Relaxed structures: RuAl(110) on W2C(111) (ζ-Fe2N structure)

The metal film is strained to fit the substrate, and the learned potential PET-MAD placed it. DFT then relaxed the substrate's upper half and the film's two nearest planes, with the rest of the film rigid.

The substrate's slab alone (36 C and 72 W atoms), relaxed in r2SCAN+rVV10:
108
Lattice="-10.1765 6.9967 0 -10.8613 -6.9967 0 0 0 27.3453" pbc="T T F"
C -17.311 -2.426 5.5
C -10.298 -2.426 5.5
C -13.462 4.571 5.5
W -17.538 -0.291 5.623
W -10.526 -0.291 5.623
W -3.513 -0.291 5.623
C -18.834 1.266 5.622
C -11.822 1.266 5.622
C -4.809 1.266 5.622
W -15.232 -2.286 5.773
W -8.219 -2.286 5.773
W -11.383 4.711 5.773
W -12.291 -2.539 6.158
W -5.278 -2.539 6.158
W -8.442 4.457 6.158
C -12.141 -4.617 6.342
C -13.76 -0.995 6.308
C -6.747 -0.995 6.308
C -15.304 2.38 6.342
C -8.292 2.38 6.342
C -9.911 6.001 6.308
W -10.042 -4.396 6.373
W -13.206 2.601 6.373
W -6.193 2.601 6.373
W -14.212 -4.628 6.717
W -7.199 -4.628 6.717
W -10.363 2.369 6.717
W -15.243 0.372 6.924
W -8.231 0.372 6.924
W -1.218 0.372 6.924
W -19.361 0.063 7.44
W -12.348 0.063 7.44
W -5.336 0.063 7.44
W -17.068 -1.857 7.73
W -10.055 -1.857 7.73
W -3.042 -1.857 7.73
W -14.243 -2.066 8.267
W -7.23 -2.066 8.267
W -10.394 4.931 8.267
W -12.014 -3.974 8.517
W -15.178 3.022 8.517
W -8.165 3.022 8.517
C -14.095 -4.141 8.732
C -7.083 -4.141 8.732
C -15.679 -0.592 8.719
C -8.666 -0.592 8.719
C -1.654 -0.592 8.719
C -10.246 2.855 8.732
W -9.164 -4.27 8.983
W -12.328 2.727 8.983
W -5.315 2.727 8.983
W -17.092 0.824 9.302
W -10.08 0.824 9.302
W -3.067 0.824 9.302
C -10.584 -2.795 9.532
C -19.178 0.703 9.532
C -12.166 0.703 9.532
C -5.153 0.703 9.532
C -13.748 4.201 9.532
C -6.735 4.201 9.532
W -11.091 -6.431 9.736
W -14.255 0.566 9.736
W -7.242 0.566 9.736
W -12.039 -1.367 10.057
W -5.026 -1.367 10.057
W -8.19 5.63 10.057
W -16.11 -1.698 10.501
W -9.097 -1.698 10.501
W -12.261 5.298 10.501
W -13.904 -3.448 10.735
W -6.891 -3.447 10.735
W -10.055 3.549 10.735
W -11.123 -3.797 11.274
W -14.287 3.199 11.274
W -7.274 3.199 11.274
W -19.023 1.277 11.575
W -12.01 1.277 11.575
W -4.997 1.277 11.575
C -10.945 -5.906 11.739
C -14.109 1.09 11.739
C -7.096 1.09 11.739
W -16.236 0.985 11.977
W -9.224 0.985 11.977
W -2.211 0.985 11.977
W -13.946 -0.987 12.227
W -6.933 -0.986 12.227
W -10.097 6.01 12.227
W -18.163 -1.239 12.555
W -11.15 -1.239 12.555
W -4.137 -1.239 12.555
C -16.052 -0.969 12.637
C -9.039 -0.969 12.637
C -2.026 -0.969 12.637
C -7.458 -4.595 12.689
C -10.622 2.402 12.689
C -3.609 2.401 12.689
W -15.902 -3.049 12.846
W -8.889 -3.049 12.846
W -12.053 3.948 12.846
W -12.993 -3.306 13.254
W -5.98 -3.306 13.254
W -9.144 3.691 13.254
C -10.898 -3.097 13.54
C -14.062 3.9 13.54
C -7.05 3.9 13.54
W -10.783 -5.099 13.555
W -13.947 1.897 13.555
W -6.934 1.897 13.555

The strained film alone (48 Al and 48 Ru atoms), relaxed in r2SCAN+rVV10:
96
Lattice="-10.1765 6.9967 0 -10.8613 -6.9967 0 0 0 27.3453" pbc="T T F"
Al -9.633 -4.549 15.736
Al -16.531 -2.216 15.736
Al -11.272 -2.216 15.736
Al -6.013 -2.216 15.736
Al -18.17 0.116 15.736
Al -12.911 0.116 15.736
Al -7.652 0.116 15.736
Al -2.392 0.116 15.736
Al -14.55 2.448 15.736
Al -9.291 2.448 15.736
Al -4.031 2.448 15.736
Al -10.93 4.78 15.736
Ru -12.263 -4.549 15.773
Ru -13.902 -2.216 15.773
Ru -8.642 -2.216 15.773
Ru -20.8 0.116 15.773
Ru -15.541 0.116 15.773
Ru -10.281 0.116 15.773
Ru -5.022 0.116 15.773
Ru -17.18 2.448 15.773
Ru -11.92 2.448 15.773
Ru -6.661 2.448 15.773
Ru -13.559 4.78 15.773
Ru -8.3 4.78 15.773
Al -11.444 -5.716 17.89
Ru -15.713 -3.383 17.875
Al -13.083 -3.383 17.89
Ru -10.453 -3.383 17.875
Al -7.824 -3.383 17.89
Ru -17.352 -1.051 17.875
Al -14.722 -1.051 17.89
Ru -12.092 -1.051 17.875
Al -9.463 -1.051 17.89
Ru -6.833 -1.051 17.875
Al -4.203 -1.051 17.89
Ru -18.991 1.281 17.875
Al -16.361 1.281 17.89
Ru -13.731 1.281 17.875
Al -11.102 1.281 17.89
Ru -8.472 1.281 17.875
Al -5.842 1.281 17.89
Ru -3.212 1.281 17.875
Ru -15.37 3.613 17.875
Al -12.741 3.613 17.89
Ru -10.111 3.613 17.875
Al -7.481 3.613 17.89
Ru -11.75 5.946 17.875
Al -9.12 5.946 17.89
Al -9.634 -4.55 19.989
Ru -12.264 -4.55 19.989
Al -16.533 -2.218 19.989
Ru -13.903 -2.218 19.989
Al -11.273 -2.218 19.989
Ru -8.643 -2.218 19.989
Al -6.014 -2.218 19.989
Ru -20.801 0.115 19.989
Al -18.172 0.115 19.989
Ru -15.542 0.115 19.989
Al -12.912 0.115 19.989
Ru -10.282 0.115 19.989
Al -7.653 0.115 19.989
Ru -5.023 0.115 19.989
Al -2.393 0.115 19.989
Ru -17.181 2.447 19.989
Al -14.551 2.447 19.989
Ru -11.921 2.447 19.989
Al -9.292 2.447 19.989
Ru -6.662 2.447 19.989
Al -4.032 2.447 19.989
Ru -13.56 4.779 19.989
Al -10.931 4.779 19.989
Ru -8.301 4.779 19.989
Al -11.444 -5.716 22.095
Ru -15.713 -3.384 22.095
Al -13.083 -3.384 22.095
Ru -10.454 -3.384 22.095
Al -7.824 -3.384 22.095
Ru -17.352 -1.052 22.095
Al -14.722 -1.052 22.095
Ru -12.093 -1.052 22.095
Al -9.463 -1.052 22.095
Ru -6.833 -1.052 22.095
Al -4.203 -1.052 22.095
Ru -18.991 1.281 22.095
Al -16.361 1.281 22.095
Ru -13.732 1.281 22.095
Al -11.102 1.281 22.095
Ru -8.472 1.281 22.095
Al -5.842 1.281 22.095
Ru -3.213 1.281 22.095
Ru -15.371 3.613 22.095
Al -12.741 3.613 22.095
Ru -10.111 3.613 22.095
Al -7.481 3.613 22.095
Ru -11.75 5.945 22.095
Al -9.12 5.945 22.095
